Relaxed structures: Fm-3m Ag(111) on P63/mmc WB2(10-12)

6 cells of Ag(111) on 1 of WB2(10-12), with [10-1] along [1-210]; the film is strained by +4.1% and −0.9% in the plane and −1.0% along its normal. The learned potential PET-MAD placed the film on the substrate, for up to three pairs of terminations. DFT then relaxed up to 6 Å on each side of the interface, with the rest of the substrate held and the rest of the film rigid, and the same atoms of each slab alone.

The interface (Ag30B40W20), relaxed in r2SCAN+rVV10:
90
Lattice="3.0059 0 0 0 14.8714 0 0 0 35.84" pbc="T T F"
W 3.004 12.552 6.652
B 1.503 14.205 6.689
B 0 14.77 7.12
B 1.503 3.631 7.276
W 0.002 5.317 7.44
B 1.504 7.039 7.451
B 0 10.489 7.514
B 1.502 11.232 7.728
W 1.505 1.434 7.875
B 0.001 3.16 7.917
B 0.001 7.454 8.139
W 1.506 9.157 8.609
W 1.502 13.333 8.908
B 0 0.204 9.121
B 3.005 4.426 9.493
W 1.503 6.189 9.713
B 1.503 11.259 9.697
B 1.503 0.523 9.946
B 0.001 7.949 9.923
W 3.005 2.32 10.236
B 3.005 12.156 10.239
B 1.502 4.088 10.488
B 1.503 8.265 10.759
W 0.001 10.061 11.017
W 0 14.218 11.338
B 1.503 1.136 11.579
B 1.503 5.311 11.871
W 0 7.079 12.136
B 0 12.136 12.099
B 0 1.44 12.392
B 1.503 8.875 12.392
W 1.503 3.236 12.647
B 1.503 13.051 12.684
B 0 5.004 12.912
B 0 9.174 13.198
W 1.503 10.962 13.44
W 1.503 0.261 13.778
B 0 2.049 14.033
B 0 6.209 14.309
B 1.503 13.045 14.534
W 1.503 7.979 14.566
B 0 9.783 14.827
B 1.503 2.361 14.881
W 0 4.122 15.077
B 0 13.942 15.104
B 1.503 5.895 15.344
B 1.503 10.095 15.633
W 0 11.862 15.856
W 0 1.181 16.222
B 1.503 2.927 16.589
B 1.503 7.14 16.773
W 0 8.892 16.928
B 0.001 13.925 16.979
B 0 3.274 17.384
B 1.503 10.553 17.401
B 1.503 14.748 17.433
W 1.503 5.041 17.453
B 0 6.747 17.595
B 0 10.95 18.044
W 1.504 12.671 18.17
Ag 1.502 1.517 19.081
Ag 3.001 3.803 19.735
Ag 1.51 8.891 19.712
Ag 0.008 6.493 19.824
Ag 0.001 14.263 20.035
Ag 0.004 11.33 20.252
Ag 1.513 5.351 22.08
Ag 1.512 0.506 22.19
Ag 0.01 7.88 22.215
Ag 0.014 2.893 22.273
Ag 1.511 10.312 22.332
Ag 0.013 12.895 22.413
Ag 1.514 2.178 24.581
Ag 0.011 4.656 24.581
Ag 1.514 7.135 24.581
Ag 0.011 9.614 24.581
Ag 1.514 12.092 24.581
Ag 0.011 14.571 24.581
Ag 0.011 1.41 26.89
Ag 1.513 3.889 26.89
Ag 0.011 6.367 26.89
Ag 1.513 8.846 26.89
Ag 0.011 11.325 26.89
Ag 1.513 13.803 26.89
Ag 1.509 0.636 29.212
Ag 0.006 3.114 29.212
Ag 1.509 5.593 29.212
Ag 0.006 8.071 29.212
Ag 1.509 10.55 29.212
Ag 0.006 13.028 29.212

The strained slab of Fm-3m Ag(111) alone (Ag30), relaxed in r2SCAN+rVV10:
30
Lattice="3.0059 0 0 0 14.8714 0 0 0 22.4" pbc="T T F"
Ag 0.008 1.187 6.57
Ag 1.509 3.663 6.563
Ag 0.007 6.143 6.567
Ag 1.512 8.621 6.569
Ag 0.01 11.102 6.569
Ag 1.511 13.578 6.57
Ag 1.518 0.419 8.893
Ag 0.014 2.899 8.893
Ag 1.516 5.375 8.89
Ag 0.012 7.853 8.892
Ag 1.519 10.332 8.892
Ag 0.012 12.812 8.893
Ag 1.519 2.133 11.206
Ag 0.016 4.611 11.206
Ag 1.519 7.09 11.206
Ag 0.016 9.569 11.206
Ag 1.519 12.047 11.206
Ag 0.016 14.526 11.206
Ag 0.015 1.365 13.514
Ag 1.518 3.844 13.514
Ag 0.015 6.322 13.514
Ag 1.518 8.801 13.514
Ag 0.015 11.28 13.514
Ag 1.518 13.758 13.514
Ag 1.514 0.591 15.837
Ag 0.011 3.069 15.837
Ag 1.514 5.548 15.837
Ag 0.011 8.026 15.837
Ag 1.514 10.505 15.837
Ag 0.011 12.983 15.837
